Relaxed structures from a DFT study of N2 adsorbed on fluorinated monoclinic HfO2(-111), with 18.3 F per nm²

They can include metastable forms and reference structures, such as a clean host or a free molecule. Learned potentials proposed many of the starting structures, and made any amorphous part.

A slab (F48Hf36N2O48), relaxed in r2SCAN+rVV10 with the first 48 atoms held:
134
Lattice="11.8704 0 0 -4.9449 11.0328 0 0 0 28" pbc="T T F"
F 9.338 1.95 5.002
F 3.736 5.632 5
F -1.868 9.308 5
F 6.496 1.331 5.55
F 0.893 5.012 5.549
F 7.156 8.689 5.55
F 2.478 2.905 5.79
F 8.741 6.584 5.793
F 3.136 10.257 5.793
F -0.059 2.375 5.91
F 6.208 6.051 5.912
F 0.603 9.726 5.913
F 7.902 3.656 6.112
F 2.297 7.333 6.113
F -3.308 11.009 6.113
F 10.588 0.273 6.436
F 4.982 3.952 6.436
F -0.624 7.63 6.437
O 4.238 0.622 6.831
Hf 9.644 2.478 6.787
O -1.368 4.301 6.831
Hf 4.039 6.155 6.787
O 4.898 7.978 6.832
Hf -1.566 9.832 6.787
Hf 6.326 0.195 7.047
Hf 0.721 3.875 7.045
Hf 6.986 7.552 7.046
Hf 3.796 2.488 7.232
Hf -1.809 6.166 7.234
Hf 4.457 9.844 7.234
F 8.348 0.873 7.5
F 2.743 4.551 7.499
F -2.862 8.229 7.502
Hf 0.484 0.349 7.714
Hf 6.749 4.027 7.713
Hf 1.143 7.705 7.713
F 1.806 2.053 7.871
O 5.873 2.157 7.941
F 8.072 5.729 7.873
O 0.267 5.835 7.941
F 2.467 9.407 7.875
O 6.533 9.512 7.942
O -0.677 2.062 8.205
O 5.588 5.74 8.205
O -0.017 9.419 8.206
O 8.494 3.226 8.455
O 2.889 6.904 8.455
O -2.716 10.583 8.455
O 3.812 2.912 9.169
O -1.794 6.593 9.169
O 4.473 10.268 9.18
O 6.606 0.204 9.488
O 0.995 3.878 9.473
O 7.259 7.561 9.482
O 0.21 0.25 9.818
O 6.477 3.926 9.816
O 0.871 7.608 9.815
Hf 5.503 1.972 10.09
Hf -0.102 5.649 10.086
Hf 6.161 9.33 10.1
O 4.211 0.42 10.267
Hf -0.293 2.312 10.295
O -1.397 4.097 10.259
Hf 5.973 5.989 10.296
O 4.871 7.776 10.278
Hf 0.37 9.668 10.298
O 9.631 1.684 10.538
Hf 8.531 3.472 10.509
O 4.025 5.361 10.529
Hf 2.923 7.144 10.511
O -1.577 9.04 10.537
Hf -2.68 10.826 10.514
Hf 8.349 0.127 10.73
Hf 2.738 3.809 10.711
Hf -2.865 7.486 10.714
O 1.761 1.853 10.984
O 8.023 5.53 10.983
O 2.426 9.202 10.99
O 7.247 1.9 11.345
O 1.635 5.578 11.325
O -3.962 9.259 11.336
O 4.43 2.867 11.633
O -1.174 6.536 11.634
O 5.091 10.218 11.668
O -0.258 2.573 12.347
O 0.406 9.919 12.35
O 5.997 6.221 12.351
O 2.647 0.052 12.608
O 8.916 3.733 12.598
O 3.294 7.376 12.607
O -3.235 7.292 12.848
F 0.166 0.07 12.922
O 2.367 3.628 12.851
F 6.434 3.728 12.935
F 0.824 7.407 12.935
O 3.028 10.967 12.874
Hf 1.491 1.766 13.08
Hf 7.753 5.437 13.084
Hf 2.15 9.107 13.081
F 5.482 1.231 13.308
F -0.108 4.9 13.318
F 6.171 8.554 13.306
Hf 4.438 3.289 13.574
Hf -1.163 6.957 13.572
Hf 5.12 10.639 13.613
Hf 7.52 1.907 13.725
Hf 1.92 5.587 13.756
Hf -3.673 9.254 13.753
O 9.608 1.484 13.93
O -1.579 8.831 13.937
Hf -1.412 3.308 14.025
O 4.003 5.156 13.975
Hf 4.857 6.979 14.032
Hf -0.744 10.662 14.04
F 3.93 9.138 14.341
F 3.24 1.834 14.379
F -2.353 5.495 14.378
F 0.329 2.109 14.686
F 6.604 5.807 14.691
F 1.007 9.479 14.692
F 8.309 3.381 14.894
F 2.709 7.066 14.916
F -2.845 10.72 14.918
F 5.748 2.896 15.018
F 0.166 6.549 15.014
F 6.555 10.173 14.973
F 7.286 0.793 15.232
F 1.746 4.434 15.245
F 8.08 8.079 15.236
F 4.529 0.16 15.821
F -1.111 3.794 15.824
F 5.184 7.524 15.814
N 4.51 10.89 16.469
N 4.406 10.922 17.555

A slab (F48Hf36N2O48), relaxed in r2SCAN+rVV10 with the first 48 atoms held:
134
Lattice="11.8704 0 0 -4.9449 11.0328 0 0 0 28" pbc="T T F"
F 9.338 1.95 5.002
F 3.736 5.632 5
F -1.868 9.308 5
F 6.496 1.331 5.55
F 0.893 5.012 5.549
F 7.156 8.689 5.55
F 2.478 2.905 5.79
F 8.741 6.584 5.793
F 3.136 10.257 5.793
F -0.059 2.375 5.91
F 6.208 6.051 5.912
F 0.603 9.726 5.913
F 7.902 3.656 6.112
F 2.297 7.333 6.113
F -3.308 11.009 6.113
F 10.588 0.273 6.436
F 4.982 3.952 6.436
F -0.624 7.63 6.437
O 4.238 0.622 6.831
Hf 9.644 2.478 6.787
O -1.368 4.301 6.831
Hf 4.039 6.155 6.787
O 4.898 7.978 6.832
Hf -1.566 9.832 6.787
Hf 6.326 0.195 7.047
Hf 0.721 3.875 7.045
Hf 6.986 7.552 7.046
Hf 3.796 2.488 7.232
Hf -1.809 6.166 7.234
Hf 4.457 9.844 7.234
F 8.348 0.873 7.5
F 2.743 4.551 7.499
F -2.862 8.229 7.502
Hf 0.484 0.349 7.714
Hf 6.749 4.027 7.713
Hf 1.143 7.705 7.713
F 1.806 2.053 7.871
O 5.873 2.157 7.941
F 8.072 5.729 7.873
O 0.267 5.835 7.941
F 2.467 9.407 7.875
O 6.533 9.512 7.942
O -0.677 2.062 8.205
O 5.588 5.74 8.205
O -0.017 9.419 8.206
O 8.494 3.226 8.455
O 2.889 6.904 8.455
O -2.716 10.583 8.455
O 3.812 2.912 9.178
O -1.793 6.589 9.17
O 4.472 10.271 9.17
O 6.599 0.206 9.481
O 1.001 3.881 9.487
O 7.26 7.555 9.474
O 0.212 0.253 9.815
O 6.475 3.928 9.817
O 0.872 7.603 9.815
Hf 5.501 1.975 10.099
Hf -0.102 5.65 10.091
Hf 6.163 9.326 10.086
O 4.211 0.42 10.278
Hf -0.29 2.313 10.298
O -1.395 4.097 10.266
Hf 5.973 5.989 10.295
O 4.869 7.775 10.26
Hf 0.368 9.667 10.296
O 9.634 1.685 10.537
Hf 8.53 3.471 10.514
O 4.026 5.361 10.537
Hf 2.926 7.149 10.509
O -1.58 9.038 10.529
Hf -2.682 10.822 10.512
Hf 8.345 0.131 10.713
Hf 2.744 3.804 10.729
Hf -2.868 7.487 10.712
O 1.766 1.847 10.989
O 8.026 5.53 10.984
O 2.418 9.207 10.983
O 7.248 1.904 11.335
O 1.642 5.578 11.345
O -3.97 9.256 11.326
O -1.175 6.545 11.633
O 5.091 10.213 11.634
O 4.431 2.863 11.667
O -0.254 2.564 12.349
O 6.008 6.251 12.347
O 0.392 9.898 12.351
O 2.634 0.021 12.607
O 8.912 3.729 12.608
O 3.31 7.411 12.598
O 3.03 10.969 12.848
F 0.164 0.052 12.935
O 2.368 3.612 12.874
F 6.431 3.748 12.921
O -3.238 7.305 12.852
F 0.829 7.405 12.936
Hf 1.49 1.752 13.081
Hf 7.756 5.443 13.08
Hf 2.148 9.114 13.084
F 5.51 1.199 13.305
F -0.123 4.909 13.309
F 6.158 8.578 13.318
Hf 4.46 3.284 13.612
Hf -1.168 6.967 13.575
Hf 5.102 10.635 13.572
Hf 1.915 5.584 13.725
Hf 7.537 1.899 13.752
Hf -3.686 9.265 13.756
O 9.631 1.476 13.937
O 4.003 5.161 13.929
Hf -1.404 3.307 14.04
Hf 4.853 6.986 14.025
O -1.603 8.834 13.976
Hf -0.748 10.656 14.033
F 3.269 1.783 14.341
F -2.365 5.511 14.379
F 3.912 9.173 14.378
F 0.346 2.124 14.692
F 6.594 5.785 14.686
F 0.999 9.485 14.691
F 8.365 3.366 14.917
F 2.704 7.058 14.895
F -2.897 10.744 14.917
F 5.897 2.818 14.971
F 0.142 6.574 15.019
F 6.431 10.227 15.015
F 7.42 0.724 15.235
F 1.681 4.47 15.231
F 8.011 8.111 15.245
F 4.524 0.169 15.814
F -1.076 3.836 15.821
F 5.155 7.471 15.824
N 3.858 3.54 16.465
N 3.766 3.578 17.552

A slab (F48Hf36N2O48), relaxed in r2SCAN+rVV10 with the first 48 atoms held:
134
Lattice="11.8704 0 0 -4.9449 11.0328 0 0 0 28" pbc="T T F"
F 9.338 1.95 5.002
F 3.736 5.632 5
F -1.868 9.308 5
F 6.496 1.331 5.55
F 0.893 5.012 5.549
F 7.156 8.689 5.55
F 2.478 2.905 5.79
F 8.741 6.584 5.793
F 3.136 10.257 5.793
F -0.059 2.375 5.91
F 6.208 6.051 5.912
F 0.603 9.726 5.913
F 7.902 3.656 6.112
F 2.297 7.333 6.113
F -3.308 11.009 6.113
F 10.588 0.273 6.436
F 4.982 3.952 6.436
F -0.624 7.63 6.437
O 4.238 0.622 6.831
Hf 9.644 2.478 6.787
O -1.368 4.301 6.831
Hf 4.039 6.155 6.787
O 4.898 7.978 6.832
Hf -1.566 9.832 6.787
Hf 6.326 0.195 7.047
Hf 0.721 3.875 7.045
Hf 6.986 7.552 7.046
Hf 3.796 2.488 7.232
Hf -1.809 6.166 7.234
Hf 4.457 9.844 7.234
F 8.348 0.873 7.5
F 2.743 4.551 7.499
F -2.862 8.229 7.502
Hf 0.484 0.349 7.714
Hf 6.749 4.027 7.713
Hf 1.143 7.705 7.713
F 1.806 2.053 7.871
O 5.873 2.157 7.941
F 8.072 5.729 7.873
O 0.267 5.835 7.941
F 2.467 9.407 7.875
O 6.533 9.512 7.942
O -0.677 2.062 8.205
O 5.588 5.74 8.205
O -0.017 9.419 8.206
O 8.494 3.226 8.455
O 2.889 6.904 8.455
O -2.716 10.583 8.455
O 3.812 2.912 9.169
O -1.794 6.593 9.169
O 4.473 10.268 9.179
O 6.606 0.204 9.488
O 0.995 3.878 9.473
O 7.259 7.561 9.482
O 0.21 0.25 9.818
O 6.477 3.926 9.816
O 0.871 7.608 9.815
Hf 5.503 1.972 10.09
Hf -0.102 5.649 10.086
Hf 6.162 9.33 10.1
O 4.211 0.42 10.266
Hf -0.292 2.312 10.295
O -1.397 4.097 10.259
Hf 5.973 5.989 10.296
O 4.871 7.776 10.278
Hf 0.37 9.668 10.298
O 9.631 1.684 10.538
Hf 8.531 3.472 10.509
O 4.025 5.361 10.529
Hf 2.923 7.145 10.511
O -1.577 9.04 10.537
Hf -2.68 10.826 10.514
Hf 8.35 0.127 10.73
Hf 2.738 3.809 10.711
Hf -2.865 7.486 10.713
O 1.761 1.853 10.983
O 8.023 5.53 10.982
O 2.426 9.202 10.99
O 7.247 1.9 11.345
O 1.635 5.579 11.325
O -3.962 9.259 11.336
O 4.43 2.867 11.632
O -1.174 6.536 11.634
O 5.091 10.218 11.668
O -0.257 2.574 12.346
O 0.407 9.919 12.35
O 5.997 6.221 12.351
O 2.647 0.052 12.608
O 8.915 3.734 12.598
O 3.295 7.377 12.606
O -3.235 7.292 12.848
F 0.166 0.071 12.921
O 2.367 3.628 12.851
F 6.434 3.728 12.935
F 0.824 7.407 12.935
O 3.028 10.968 12.874
Hf 1.491 1.766 13.079
Hf 7.753 5.437 13.084
Hf 2.15 9.107 13.082
F 5.482 1.231 13.308
F -0.107 4.9 13.318
F 6.171 8.554 13.306
Hf 4.438 3.289 13.574
Hf -1.163 6.957 13.572
Hf 5.121 10.639 13.613
Hf 7.52 1.907 13.725
Hf 1.92 5.588 13.755
Hf -3.673 9.254 13.752
O 9.608 1.484 13.928
O -1.579 8.831 13.937
Hf -1.412 3.309 14.025
O 4.003 5.157 13.975
Hf 4.858 6.979 14.032
Hf -0.744 10.662 14.04
F 3.93 9.14 14.342
F 3.241 1.834 14.379
F -2.353 5.496 14.378
F 0.328 2.108 14.685
F 6.604 5.807 14.691
F 1.006 9.479 14.692
F 8.31 3.38 14.894
F 2.708 7.067 14.916
F -2.845 10.721 14.917
F 5.748 2.896 15.018
F 0.166 6.549 15.014
F 6.557 10.172 14.971
F 7.287 0.793 15.231
F 1.745 4.434 15.244
F 8.08 8.079 15.235
F 4.529 0.16 15.82
F -1.111 3.794 15.824
F 5.183 7.523 15.814
N 4.525 10.91 16.467
N 4.437 10.964 17.553
